Relaxed structures: ZnSe/Hg0.5625Zn0.4375S on ZnSe(001)

Each layer is strained to the substrate's lattice, and an alloy is one quasirandom cell.

A superlattice of the two layers (Hg13S24Se24Zn35), relaxed in r2SCAN:
96
Lattice="7.9861 0 0 0 7.9861 0 0 0 34.0166" pbc="T T T"
Zn 7.963 7.956 0.641
Zn 4.012 4.014 0.699
Zn 7.963 4.014 0.675
Zn 4.012 7.96 0.697
Se 1.988 3.995 2.076
Se 5.995 4.015 2.123
Se 1.981 7.985 2.066
Se 6.003 7.966 2.113
Zn 1.993 1.997 3.482
Zn 5.998 1.997 3.496
Zn 1.993 5.993 3.486
Zn 5.997 5.994 3.541
Se 0.007 2.002 4.913
Se 3.991 2 4.905
Se 0.016 5.995 4.929
Se 3.982 5.994 4.921
Zn 0.012 0.011 6.329
Zn 3.995 0.01 6.326
Zn 0.01 3.994 6.33
Zn 3.994 3.993 6.328
Se 2.002 0.006 7.744
Se 5.997 0.004 7.736
Se 2 3.996 7.75
Se 5.997 3.998 7.742
Zn 1.997 1.998 9.156
Zn 6.003 1.998 9.152
Zn 1.997 5.997 9.159
Zn 6.004 5.997 9.156
Se 0.007 1.989 10.578
Se 3.999 1.995 10.553
Se 0.007 6.004 10.586
Se 4 5.994 10.561
Zn 0.012 0.008 12.023
Zn 3.998 0.006 11.97
Zn 0.011 3.991 11.979
Zn 3.997 3.988 11.961
Se 2.031 0.008 13.42
Se 5.97 0.014 13.407
Se 2.012 3.988 13.386
Se 5.987 3.983 13.372
Zn 2.03 2.014 14.836
Zn 5.962 2.016 14.828
Zn 2.033 5.977 14.812
Zn 5.964 5.977 14.781
Se 7.978 5.995 16.126
Se 7.985 1.958 16.173
Se 4.015 5.885 16.249
Se 4 2.11 16.293
Zn 4.016 4.019 17.844
Hg 7.942 3.987 17.844
Hg 7.93 7.936 17.905
Hg 4.017 7.973 17.852
S 2.116 4.104 19.19
S 5.86 3.995 19.298
S 1.993 7.863 19.414
S 5.97 0.018 19.524
Hg 1.995 2.056 20.726
Zn 5.961 2.076 20.683
Zn 2.015 5.91 20.662
Zn 5.967 5.938 20.655
S 3.995 5.845 21.935
S 7.977 5.831 21.898
S 4.134 2.119 22.109
S 7.825 2.121 22.08
Zn 4.023 4.034 23.418
Zn 7.948 4.033 23.41
Hg 4.015 7.911 23.394
Hg 7.911 7.898 23.396
S 1.995 4.03 24.605
S 5.982 4.156 24.746
S 1.981 0.023 24.896
S 5.955 7.86 25.049
Hg 2.048 2.142 26.311
Hg 5.988 2.117 26.262
Zn 5.968 5.913 26.307
Hg 2.041 5.938 26.365
S 7.846 5.904 27.665
S 0.008 1.999 27.825
S 4.148 5.81 27.788
S 4.016 2.152 27.938
Hg 4.042 7.936 29.197
Hg 7.894 7.886 29.249
Zn 4.037 4.026 29.32
Hg 7.916 3.995 29.381
S 2.126 4.147 30.663
S 1.991 7.823 30.723
S 5.843 4 30.836
S 5.965 7.981 30.908
Hg 2.012 2.002 32.036
Zn 5.958 2.013 32.115
Zn 2.021 5.969 32.114
Zn 5.961 5.976 32.13
S 0.001 5.965 33.368
S 3.986 5.985 33.427
S 4.099 1.996 33.517
S 7.87 2.009 33.461
